Relaxed structures: R-3m Sb2Te3(0001) on Fd-3m Si(111)

3 cells of Sb2Te3(0001) on 4 of Si(111), with [1-100] along [10-1]; the film is strained by +3.6% and +3.6% in the plane and −5.0% along its normal. The learned potential PET-MAD placed the film on the substrate, for up to three pairs of terminations. DFT then relaxed up to 6 Å on each side of the interface, with the rest of the substrate held and the rest of the film rigid, and the same atoms of each slab alone.

The interface (4 H, 18 Sb, 64 Si and 27 Te atoms), relaxed in r2SCAN+rVV10:
113
Lattice="7.6806 0 0 -3.8403 6.6516 0 0 0 67.2" pbc="T T F"
H 0.012 0.006 6.821
H 3.852 0.006 6.821
H -1.909 3.332 6.821
H 1.932 3.332 6.821
Si 0.009 0.004 8.315
Si 3.849 0.004 8.315
Si -1.912 3.33 8.315
Si 1.929 3.33 8.315
Si 1.928 1.111 9.071
Si 5.768 1.111 9.071
Si 0.008 4.437 9.071
Si 3.848 4.437 9.071
Si 1.929 1.112 11.42
Si 5.77 1.112 11.42
Si 0.009 4.438 11.42
Si 3.85 4.438 11.42
Si 0.01 2.22 12.2
Si 3.85 2.22 12.2
Si -1.911 5.546 12.2
Si 1.93 5.546 12.2
Si 0 2.217 14.547
Si 3.84 2.217 14.547
Si -1.92 5.543 14.547
Si 1.92 5.543 14.547
Si 0 0 15.331
Si 3.84 0 15.331
Si -1.92 3.326 15.331
Si 1.92 3.326 15.331
Si 0 0 17.682
Si 3.84 0 17.682
Si -1.92 3.326 17.682
Si 1.92 3.326 17.682
Si 1.92 1.109 18.466
Si 5.76 1.109 18.466
Si 0 4.434 18.466
Si 3.84 4.434 18.466
Si 1.92 1.109 20.818
Si 5.76 1.109 20.818
Si 0 4.434 20.818
Si 3.84 4.434 20.818
Si 0 2.217 21.602
Si 3.84 2.217 21.602
Si -1.92 5.543 21.602
Si 1.92 5.543 21.602
Si 0 2.217 23.953
Si 3.84 2.217 23.953
Si -1.92 5.543 23.953
Si 1.92 5.543 23.953
Si 0 0 24.737
Si 3.84 0 24.737
Si -1.92 3.326 24.737
Si 1.92 3.326 24.737
Si 3.839 0 27.088
Si 1.905 3.347 27.089
Si 5.744 3.303 27.09
Si -3.818 6.649 27.09
Si 1.935 1.135 27.867
Si 5.774 1.078 27.873
Si -0.037 4.436 27.865
Si 3.836 4.433 27.874
Si 1.932 1.148 30.223
Si 5.782 1.071 30.232
Si -0.058 4.428 30.221
Si 3.832 4.429 30.232
Si -0.003 2.22 31.004
Si 3.892 2.214 31.001
Si 1.879 5.483 30.989
Si -1.964 5.594 30.997
Te 4.644 2.224 33.475
Te 1.527 4.856 33.47
Te -2.353 6.227 33.473
Sb 0.034 2.254 33.602
Sb 3.824 0.012 35.596
Sb 3.842 4.425 35.594
Te 6.432 0.069 37.101
Te 2.467 2.216 37.121
Te -1.258 4.354 37.113
Sb 5.108 2.211 39.079
Sb 1.268 4.428 39.079
Sb -2.572 6.646 39.079
Te -0.014 2.212 40.707
Te 3.826 4.429 40.707
Te -0.014 6.646 40.707
Te 2.543 2.209 43.512
Te -1.298 4.426 43.512
Te 2.543 6.644 43.512
Sb 5.105 2.21 45.141
Sb 1.264 4.427 45.141
Sb -2.576 6.644 45.141
Te -0.015 2.21 47.042
Te 3.825 4.428 47.042
Te -0.015 6.645 47.042
Sb 2.548 2.211 48.941
Sb -1.292 4.428 48.941
Sb 2.548 6.646 48.941
Te 5.106 2.212 50.569
Te 1.266 4.429 50.569
Te -2.575 6.646 50.569
Te -0.018 2.209 53.374
Te 3.823 4.426 53.374
Te -0.018 6.644 53.374
Sb 2.545 2.21 55.003
Sb -1.296 4.427 55.003
Sb 2.545 6.644 55.003
Te 5.102 2.208 56.903
Te 1.261 4.425 56.903
Te -2.579 6.643 56.903
Sb -0.014 2.206 58.823
Sb 3.826 4.423 58.823
Sb -0.014 6.64 58.823
Te 2.545 2.207 60.444
Te -1.295 4.424 60.444
Te 2.545 6.641 60.444

The strained slab of R-3m Sb2Te3(0001) alone (18 Sb and 27 Te atoms), relaxed in r2SCAN+rVV10:
45
Lattice="7.6806 0 0 -3.8403 6.6516 0 0 0 40.32" pbc="T T F"
Te 5.112 2.204 6.756
Te 1.274 4.422 6.756
Te -2.567 6.637 6.755
Sb -0.006 2.211 8.379
Sb 3.834 4.427 8.38
Sb -0.006 6.644 8.377
Te 2.555 2.205 10.298
Te -1.284 4.426 10.297
Te 2.554 6.641 10.298
Sb 5.117 2.205 12.2
Sb 1.277 4.422 12.2
Sb -2.564 6.639 12.2
Te -0.006 2.206 13.829
Te 3.835 4.423 13.829
Te -0.006 6.64 13.829
Te 2.551 2.203 16.634
Te -1.289 4.42 16.634
Te 2.551 6.637 16.634
Sb 5.113 2.204 18.262
Sb 1.273 4.421 18.262
Sb -2.567 6.638 18.262
Te -0.007 2.204 20.163
Te 3.833 4.421 20.163
Te -0.007 6.639 20.163
Sb 2.557 2.205 22.062
Sb -1.284 4.422 22.062
Sb 2.557 6.639 22.062
Te 5.115 2.206 23.69
Te 1.274 4.423 23.69
Te -2.566 6.64 23.69
Te -0.009 2.203 26.495
Te 3.831 4.42 26.495
Te -0.009 6.637 26.495
Sb 2.553 2.204 28.124
Sb -1.287 4.421 28.124
Sb 2.553 6.638 28.124
Te 5.11 2.202 30.024
Te 1.27 4.419 30.024
Te -2.57 6.636 30.024
Sb -0.006 2.2 31.944
Sb 3.835 4.417 31.944
Sb -0.006 6.634 31.944
Te 2.554 2.2 33.565
Te -1.287 4.418 33.565
Te 2.554 6.635 33.565
